Relaxed point defects in Mg2TiO4 (Pnma)

Each is one defect in a periodic cell, named by the atoms that it adds and removes. Nearby atoms may have rearranged, and its site needn't be the most stable one. Unless it was free, the lattice is the bulk crystal's, which may come from another functional.

One O vacancy (Mg32O63Ti16, charge +2), loosely relaxed in r2SCAN:
111
Lattice="0 -6.0427 -10.0856 0 6.0427 -10.0856 10.2504 -6.0427 0" pbc="T T T"
Mg 2.318 -1.555 -17.749
Mg 5.109 -3.008 -17.639
Mg 7.915 -4.532 -17.511
O 5.991 -4.531 -16.646
O 0.634 -1.32 -16.526
O 8.489 -6.127 -16.354
O 8.491 -2.937 -16.354
O 3.224 0.032 -16.394
O 3.362 -2.869 -16.335
O 5.672 -1.424 -16.248
Ti 4.021 -1.419 -15.47
Mg 2.781 -4.532 -15.196
Mg 7.391 -1.508 -15.055
Mg 10.095 -6.17 -15.007
Mg 10.097 -2.896 -15.007
Ti 6.094 -4.532 -14.815
O 9.274 -7.642 -14.093
O 4.459 -4.532 -14.007
O 6.806 -5.952 -13.922
O 9.602 -4.532 -13.862
O 6.807 -3.112 -13.922
O 1.671 0.126 -13.925
O 1.681 -3.114 -13.832
O 4.186 -1.468 -13.652
Ti 0.968 1.51 -12.955
Ti 0.991 -4.532 -12.921
Mg 2.325 -1.525 -12.68
Mg 5.114 -6.055 -12.639
Mg 7.893 -4.534 -12.562
Mg 5.114 -3.008 -12.639
Mg 5.162 0.002 -12.592
Ti 9.231 -7.609 -12.256
Ti 9.23 -1.46 -12.257
O 6.031 -4.532 -11.635
O 6.064 1.511 -11.576
O 0.643 -1.51 -11.49
O 0.642 4.528 -11.492
O 3.43 -6.158 -11.366
O 8.553 -6.143 -11.42
O 3.429 -2.906 -11.364
O 8.551 -2.924 -11.42
O 8.556 -9.006 -11.314
O 3.408 -0.096 -11.321
O 8.558 -0.062 -11.315
O 3.407 3.118 -11.319
O 5.763 -7.571 -11.216
O 5.763 -1.494 -11.217
O 0.917 -4.533 -11.071
O 0.914 1.51 -11.136
Ti 4.12 -7.558 -10.413
Ti 4.12 -1.505 -10.413
Mg 2.885 -4.532 -10.301
Mg 2.814 1.511 -10.17
Mg 0.083 -6.05 -10.057
Mg 10.24 -6.044 -10.106
Mg 0.081 -3.018 -10.055
Mg 10.239 -3.023 -10.107
Mg 7.449 -7.573 -10.001
Mg 7.449 -1.49 -10.001
Ti 6.163 -4.532 -9.807
Ti 6.158 1.511 -9.741
O 9.372 -7.589 -9.082
O 9.371 -1.478 -9.083
O 4.512 -4.532 -8.999
O 4.503 1.511 -8.959
O 6.851 -5.95 -8.889
O 1.864 -5.925 -8.889
O 1.863 -3.142 -8.887
O 6.852 -3.113 -8.89
O 6.878 -9.166 -8.821
O 1.685 0.09 -8.791
O 6.879 0.104 -8.821
O 1.687 2.928 -8.792
O 9.604 -4.532 -8.749
O 4.201 -7.552 -8.567
O 4.201 -1.512 -8.567
O 9.931 -10.576 -8.294
Ti 1.446 -4.535 -7.879
Ti 0.969 1.509 -7.902
Mg 2.319 -1.468 -7.662
Mg 5.141 -6.025 -7.616
Mg 5.142 -3.038 -7.615
Mg 5.108 -0.012 -7.553
Mg 7.94 -4.532 -7.535
Ti 9.237 -7.621 -7.254
Ti 9.236 -1.442 -7.255
O 6.051 -4.532 -6.57
O 8.595 -6.154 -6.397
O 8.594 -2.909 -6.396
O 0.634 -1.699 -6.438
O 3.231 -3.051 -6.307
O 3.364 -0.152 -6.25
O 5.674 -1.598 -6.163
O 0.899 1.511 -6.061
Ti 4.024 -1.601 -5.384
Mg 10.216 -6.012 -5.037
Mg 10.213 -3.056 -5.036
Mg 7.391 -1.514 -4.968
Mg 2.968 -4.531 -4.924
Ti 6.201 -4.533 -4.731
O 9.275 -7.466 -4.008
O 4.569 -4.532 -3.868
O 6.869 -5.945 -3.814
O 1.672 -3.15 -3.841
O 6.869 -3.12 -3.814
O 1.68 0.091 -3.747
O 9.6 -4.533 -3.638
O 4.187 -1.554 -3.565
Mg 2.325 -1.496 -2.595
Mg 5.162 -3.023 -2.506
Mg 7.934 -4.533 -2.412

One O vacancy (Mg32O63Ti16, charge -1, atomic moments summing to 0.8 μB), loosely relaxed in r2SCAN:
111
Lattice="0 -6.0427 -10.0856 0 6.0427 -10.0856 10.2504 -6.0427 0" pbc="T T T"
O 4.19 -1.545 -18.618
Mg 2.327 -1.52 -17.712
Mg 7.936 -4.532 -17.598
Mg 5.126 -3.031 -17.65
O 6.058 -4.532 -16.667
O 8.549 -6.14 -16.453
O 8.548 -2.922 -16.452
O 0.633 -1.516 -16.523
O 3.408 -2.935 -16.338
O 5.766 -1.528 -16.257
O 3.415 -0.098 -16.333
O 0.922 1.511 -16.131
Ti 4.123 -1.516 -15.446
Mg 2.788 -4.533 -15.2
Mg 7.451 -1.5 -15.07
Mg 0 -0.003 -15.138
Ti 6.13 -4.532 -14.83
O 9.331 -7.552 -14.136
O 4.481 -4.531 -14.038
O 6.838 -5.956 -13.95
O 6.84 -3.109 -13.95
O 1.699 -3.113 -13.827
O 1.704 0.093 -13.813
O 9.606 -4.532 -13.749
O 4.206 -1.504 -13.612
Ti 1.009 -4.532 -12.918
Ti 0.992 1.511 -12.924
Mg 2.334 -1.511 -12.654
Mg 5.112 -6.04 -12.631
Mg 7.907 -4.532 -12.551
Mg 5.113 -3.024 -12.631
Mg 5.117 -0.014 -12.573
Ti 9.24 -7.554 -12.296
Ti 9.24 -1.511 -12.296
O 6.023 -4.531 -11.711
O 6.048 1.511 -11.607
O 0.629 -1.504 -11.479
O 0.628 4.526 -11.479
O 8.541 -8.97 -11.396
O 3.348 -6.137 -11.376
O 8.545 -6.129 -11.402
O 3.349 -2.926 -11.372
O 8.545 -2.935 -11.401
O 8.543 -0.094 -11.397
O 3.454 -0.137 -11.259
O 3.454 3.161 -11.257
O 5.776 -7.525 -11.231
O 5.776 -1.539 -11.232
O 0.908 -4.532 -11.082
O 0.933 1.511 -11.085
Ti 4.15 -7.447 -10.369
Ti 4.15 -1.611 -10.37
Mg 2.848 -4.533 -10.195
Mg 2.83 1.513 -10.159
Mg 0.003 -3.019 -10.092
Mg 0.002 0.003 -10.089
Mg 0.001 3.017 -10.089
Mg 7.432 -7.508 -9.994
Mg 7.432 -1.561 -9.993
Ti 6.113 -4.538 -9.856
Ti 6.127 1.509 -9.772
O 9.341 -7.553 -9.095
O 9.341 -1.512 -9.095
O 6.843 -9.161 -8.88
O 6.841 0.094 -8.879
O 4.496 1.511 -8.939
O 1.723 -5.955 -8.783
O 6.834 -5.955 -8.801
O 1.724 -3.11 -8.784
O 6.835 -3.115 -8.804
O 1.699 0.093 -8.773
O 1.7 2.927 -8.774
O 9.63 -10.575 -8.697
O 9.615 -4.533 -8.701
O 4.191 -1.479 -8.532
Ti 1.024 -4.532 -7.888
Ti 0.996 1.51 -7.878
Mg 5.177 -6.079 -7.583
Mg 5.18 -2.987 -7.586
Mg 2.328 -1.503 -7.627
Mg 5.126 0.009 -7.564
Mg 7.878 -4.532 -7.544
Ti 9.241 -7.537 -7.259
Ti 9.242 -1.527 -7.258
O 6.004 -4.533 -6.541
O 0.632 -1.505 -6.438
O 8.543 -6.126 -6.346
O 8.541 -2.937 -6.345
O 3.411 -0.087 -6.254
O 3.413 -2.923 -6.248
O 5.766 -1.497 -6.172
O 0.91 1.511 -6.038
Ti 4.123 -1.507 -5.36
Mg 2.809 -4.532 -5.106
Mg 0 -3.018 -5.052
Mg 10.245 -6.039 -5.04
Mg 10.245 -3.025 -5.04
Mg 7.45 -1.521 -4.984
Ti 6.109 -4.532 -4.712
O 9.332 -7.555 -4.051
O 4.475 -4.531 -3.885
O 6.829 -5.952 -3.824
O 6.831 -3.113 -3.824
O 1.705 -3.115 -3.729
O 1.697 0.09 -3.741
O 9.614 -4.532 -3.644
O 4.206 -1.518 -3.528
Mg 2.335 -1.512 -2.567
Mg 7.922 -4.532 -2.454
Mg 5.117 -3.007 -2.486
Mg 0.002 -0.002 -0.006

One O vacancy (Mg32O63Ti16), loosely relaxed in r2SCAN:
111
Lattice="0 -6.0427 -10.0856 0 6.0427 -10.0856 10.2504 -6.0427 0" pbc="T T T"
Mg 2.328 -1.516 -17.715
Mg 7.929 -4.532 -17.595
Mg 5.121 -3.032 -17.649
O 6.049 -4.532 -16.662
O 0.638 -1.509 -16.525
O 8.549 -6.134 -16.448
O 8.548 -2.931 -16.447
O 3.411 -2.929 -16.338
O 5.765 -1.532 -16.251
O 3.432 -0.096 -16.338
O 0.928 1.511 -16.128
Ti 4.121 -1.517 -15.435
Mg 2.792 -4.533 -15.195
Mg 7.454 -1.513 -15.067
Mg 0.002 0.001 -15.133
Ti 6.125 -4.532 -14.826
O 9.333 -7.552 -14.139
O 4.482 -4.532 -14.016
O 6.833 -5.95 -13.933
O 6.833 -3.114 -13.934
O 1.701 -3.114 -13.821
O 1.707 0.094 -13.815
O 9.613 -4.532 -13.745
O 4.2 -1.508 -13.601
Ti 0.993 -4.532 -12.927
Ti 0.998 1.51 -12.919
Mg 2.322 -1.51 -12.665
Mg 5.117 -6.04 -12.62
Mg 7.918 -4.532 -12.555
Mg 5.119 -3.023 -12.619
Mg 5.121 -0.003 -12.6
Ti 9.245 -7.554 -12.3
Ti 9.245 -1.51 -12.301
O 6.028 -4.532 -11.66
O 6.042 1.511 -11.613
O 0.631 -1.509 -11.478
O 0.631 4.529 -11.477
O 8.54 -8.971 -11.401
O 8.537 -6.138 -11.403
O 8.537 -2.926 -11.403
O 8.541 -0.092 -11.401
O 3.398 -6.143 -11.318
O 3.398 -2.922 -11.315
O 3.425 -0.104 -11.278
O 3.425 3.125 -11.277
O 5.762 -7.549 -11.223
O 5.763 -1.514 -11.225
O 0.908 -4.532 -11.089
O 0.918 1.511 -11.081
Ti 4.131 -7.534 -10.39
Ti 4.132 -1.53 -10.39
Mg 2.797 -4.533 -10.207
Mg 10.244 -6.041 -10.089
Mg 0.001 -3.02 -10.092
Mg 10.244 -3.023 -10.089
Mg 2.8 1.51 -10.143
Mg 7.445 -7.559 -10.025
Mg 7.445 -1.506 -10.026
Ti 6.221 -4.533 -9.827
Ti 6.121 1.51 -9.776
O 9.328 -7.555 -9.095
O 9.328 -1.51 -9.096
O 6.833 -9.161 -8.881
O 6.796 -5.966 -8.858
O 6.795 -3.099 -8.861
O 6.832 0.095 -8.88
O 4.486 1.51 -8.948
O 1.733 -5.944 -8.784
O 1.735 -3.121 -8.785
O 1.697 0.094 -8.772
O 1.699 2.926 -8.773
O 9.63 -10.575 -8.698
O 9.603 -4.532 -8.696
O 4.202 -7.563 -8.55
O 4.202 -1.502 -8.55
Ti 1.019 -4.532 -7.881
Ti 0.991 1.511 -7.875
Mg 2.328 -1.506 -7.63
Mg 5.122 0.008 -7.564
Mg 5.18 -6.092 -7.539
Mg 7.918 -4.533 -7.494
Mg 5.177 -2.975 -7.539
Ti 9.25 -7.555 -7.258
Ti 9.25 -1.51 -7.258
O 6.034 -4.533 -6.566
O 8.54 -6.14 -6.358
O 8.538 -2.925 -6.357
O 0.639 -1.514 -6.439
O 3.432 -2.927 -6.252
O 3.411 -0.094 -6.253
O 5.764 -1.492 -6.166
O 0.911 1.511 -6.038
Ti 4.121 -1.505 -5.349
Mg 2.806 -4.533 -5.104
Mg 10.247 -6.044 -5.046
Mg 0.003 -3.023 -5.048
Mg 10.247 -3.02 -5.046
Mg 7.454 -1.509 -4.981
Ti 6.12 -4.532 -4.724
O 9.333 -7.555 -4.053
O 4.484 -4.532 -3.9
O 6.829 -5.951 -3.833
O 6.831 -3.114 -3.834
O 9.606 -4.532 -3.659
O 1.709 -3.116 -3.73
O 1.7 0.092 -3.735
O 4.201 -1.514 -3.515
Mg 2.323 -1.511 -2.579
Mg 7.921 -4.532 -2.459
Mg 5.122 -3.018 -2.514
Mg 0.002 -0.002 -0.006

One O vacancy (Mg32O63Ti16, charge -2), loosely relaxed in r2SCAN:
111
Lattice="0 -6.0427 -10.0856 0 6.0427 -10.0856 10.2504 -6.0427 0" pbc="T T T"
Mg 2.324 -1.519 -17.717
Mg 7.936 -4.53 -17.591
Mg 5.122 -3.032 -17.648
O 6.049 -4.533 -16.661
O 0.635 -1.509 -16.526
O 8.544 -6.128 -16.434
O 8.543 -2.932 -16.435
O 3.406 -2.938 -16.349
O 5.765 -1.53 -16.251
O 3.419 -0.093 -16.348
O 0.926 1.512 -16.124
Ti 4.111 -1.518 -15.437
Mg 2.789 -4.534 -15.199
Mg 7.453 -1.507 -15.065
Mg 0.003 0 -15.135
Ti 6.137 -4.53 -14.825
O 9.335 -7.552 -14.144
O 4.484 -4.531 -14.024
O 6.838 -5.955 -13.926
O 6.839 -3.107 -13.926
O 1.704 -3.109 -13.84
O 1.711 0.087 -13.828
O 9.613 -4.533 -13.745
O 4.206 -1.507 -13.604
Ti 1.012 -4.534 -12.92
Ti 1.008 1.508 -12.918
Mg 2.325 -1.512 -12.663
Mg 5.115 -6.044 -12.619
Mg 5.116 -3.019 -12.619
Mg 5.119 -0.008 -12.583
Mg 7.921 -4.532 -12.544
Ti 9.23 -7.557 -12.303
Ti 9.23 -1.504 -12.302
O 6.022 -4.532 -11.681
O 6.045 1.51 -11.611
O 0.629 -1.508 -11.481
O 0.629 4.53 -11.48
O 8.535 -8.977 -11.383
O 3.362 -6.132 -11.361
O 8.536 -6.13 -11.388
O 3.363 -2.933 -11.359
O 8.536 -2.933 -11.39
O 8.536 -0.086 -11.384
O 3.439 -0.113 -11.287
O 3.441 3.135 -11.285
O 5.767 -7.54 -11.227
O 5.766 -1.526 -11.227
O 0.9 -4.532 -11.082
O 0.925 1.512 -11.079
Ti 4.12 -7.486 -10.373
Ti 4.118 -1.575 -10.375
Mg 2.81 -4.533 -10.21
Mg 2.821 1.512 -10.159
Mg 10.249 -6.043 -10.093
Mg 0.002 -3.02 -10.091
Mg 10.249 -3.022 -10.092
Mg 7.437 -7.538 -10.014
Mg 7.436 -1.529 -10.013
Ti 6.178 -4.538 -9.841
Ti 6.137 1.512 -9.773
O 9.335 -7.554 -9.101
O 9.335 -1.512 -9.101
O 6.842 -9.153 -8.863
O 6.842 0.089 -8.863
O 4.495 1.512 -8.942
O 1.736 -5.958 -8.8
O 6.817 -5.959 -8.829
O 1.737 -3.11 -8.799
O 6.817 -3.111 -8.833
O 1.703 0.087 -8.788
O 1.703 2.931 -8.786
O 9.634 -10.576 -8.693
O 9.609 -4.534 -8.702
O 4.199 -7.573 -8.533
O 4.2 -1.492 -8.534
Ti 1.038 -4.536 -7.881
Ti 1.004 1.508 -7.877
Mg 5.18 -6.089 -7.554
Mg 5.182 -2.977 -7.556
Mg 2.325 -1.504 -7.633
Mg 5.123 0.008 -7.562
Mg 7.905 -4.531 -7.516
Ti 9.235 -7.546 -7.262
Ti 9.235 -1.511 -7.262
O 6.021 -4.533 -6.563
O 0.636 -1.51 -6.441
O 8.535 -6.129 -6.342
O 3.42 -2.933 -6.264
O 8.532 -2.931 -6.344
O 3.407 -0.087 -6.263
O 5.765 -1.496 -6.166
O 0.907 1.511 -6.037
Ti 4.111 -1.51 -5.351
Mg 2.811 -4.533 -5.105
Mg 10.246 -6.041 -5.045
Mg 0.003 -3.021 -5.05
Mg 10.245 -3.022 -5.046
Mg 7.452 -1.513 -4.979
Ti 6.13 -4.529 -4.721
O 9.336 -7.556 -4.058
O 4.485 -4.53 -3.895
O 6.833 -5.958 -3.816
O 6.835 -3.105 -3.815
O 1.702 0.085 -3.754
O 9.61 -4.533 -3.653
O 1.713 -3.111 -3.743
O 4.207 -1.514 -3.518
Mg 2.326 -1.512 -2.577
Mg 7.924 -4.532 -2.453
Mg 5.119 -3.013 -2.497
Mg 0.001 -0.002 -0.005

One O vacancy (Mg32O63Ti16, charge +1, atomic moments summing to 0.7 μB), loosely relaxed in r2SCAN:
111
Lattice="0 -6.0427 -10.0856 0 6.0427 -10.0856 10.2504 -6.0427 0" pbc="T T T"
Mg 2.342 -1.493 -17.71
Mg 7.914 -4.532 -17.591
Mg 5.094 -3.039 -17.65
O 6.027 -4.532 -16.668
O 0.64 -1.497 -16.52
O 8.557 -6.124 -16.448
O 8.557 -2.94 -16.447
O 3.405 -2.921 -16.344
O 3.467 -0.089 -16.346
O 5.779 -1.567 -16.237
O 0.942 1.51 -16.145
Ti 4.122 -1.516 -15.43
Mg 2.783 -4.532 -15.191
Mg 10.235 -9.049 -15.123
Mg 7.457 -1.517 -15.062
Mg 0.018 0.004 -15.134
Ti 6.094 -4.532 -14.837
O 9.321 -7.529 -14.105
O 4.467 -4.531 -14.008
O 6.838 -5.94 -13.945
O 6.841 -3.125 -13.945
O 1.679 -3.111 -13.816
O 1.717 0.095 -13.824
O 9.638 -4.532 -13.747
O 4.19 -1.525 -13.593
Ti 0.944 -4.532 -12.957
Ti 1.027 1.51 -12.915
Mg 7.915 -4.533 -12.715
Mg 2.301 -1.506 -12.672
Mg 5.121 -6.03 -12.596
Mg 5.121 -3.035 -12.596
Mg 5.101 -0.005 -12.602
Ti 9.182 -7.483 -12.277
Ti 9.182 -1.583 -12.277
O 6.068 -4.533 -11.677
O 6.028 1.51 -11.612
O 0.578 -1.468 -11.485
O 0.578 4.488 -11.485
O 8.503 -8.932 -11.417
O 8.504 -0.134 -11.418
O 3.417 -6.105 -11.278
O 8.44 -6.053 -11.33
O 3.416 -2.961 -11.276
O 8.439 -3.012 -11.329
O 3.396 -0.118 -11.277
O 3.394 3.139 -11.277
O 5.754 -7.566 -11.223
O 5.754 -1.5 -11.223
O 0.821 -4.533 -11.119
O 0.911 1.51 -11.075
Ti 4.131 -7.532 -10.394
Ti 4.131 -1.533 -10.393
Mg 2.639 -4.534 -10.297
Mg 10.205 -9.06 -10.105
Mg 0.007 0.001 -10.063
Mg 10.204 -0.006 -10.105
Mg 2.787 1.51 -10.146
Mg 0.007 3.019 -10.063
Mg 7.419 -7.595 -9.993
Ti 6.93 -4.532 -10.043
Mg 7.419 -1.469 -9.993
Ti 6.098 1.51 -9.777
O 9.326 -7.564 -9.093
O 9.325 -1.501 -9.092
O 6.814 -9.169 -8.871
O 6.813 0.104 -8.87
O 4.462 1.511 -8.95
O 6.865 -5.958 -8.849
O 1.745 -5.927 -8.813
O 1.746 -3.138 -8.813
O 6.867 -3.105 -8.848
O 1.699 0.088 -8.758
O 1.699 2.932 -8.759
O 9.613 -10.575 -8.711
O 9.591 -4.532 -8.682
O 4.243 -7.505 -8.553
O 4.242 -1.56 -8.552
Ti 1.002 -4.533 -7.895
Ti 0.997 1.51 -7.862
Mg 2.341 -1.529 -7.623
Mg 5.094 0.018 -7.564
Mg 5.352 -6.168 -7.52
Mg 5.352 -2.895 -7.519
Mg 7.947 -4.532 -7.404
Ti 9.251 -7.564 -7.253
Ti 9.251 -1.5 -7.252
O 6.027 -4.532 -6.593
O 0.64 -1.525 -6.434
O 8.537 -6.158 -6.328
O 3.464 -2.93 -6.256
O 8.536 -2.906 -6.327
O 3.406 -0.099 -6.259
O 5.779 -1.454 -6.15
O 0.9 1.51 -6.031
Ti 4.122 -1.504 -5.344
Mg 2.813 -4.532 -5.124
Mg 10.234 -6.058 -5.038
Mg 0.018 -3.027 -5.048
Mg 7.457 -1.504 -4.976
Ti 6.088 -4.532 -4.73
O 9.321 -7.578 -4.019
O 4.466 -4.532 -3.892
O 6.803 -5.946 -3.846
O 6.804 -3.118 -3.847
O 9.567 -4.532 -3.687
O 1.718 -3.118 -3.739
O 1.676 0.089 -3.729
O 4.189 -1.498 -3.507
Mg 2.3 -1.517 -2.587
Mg 7.898 -4.533 -2.476
Mg 5.101 -3.017 -2.516
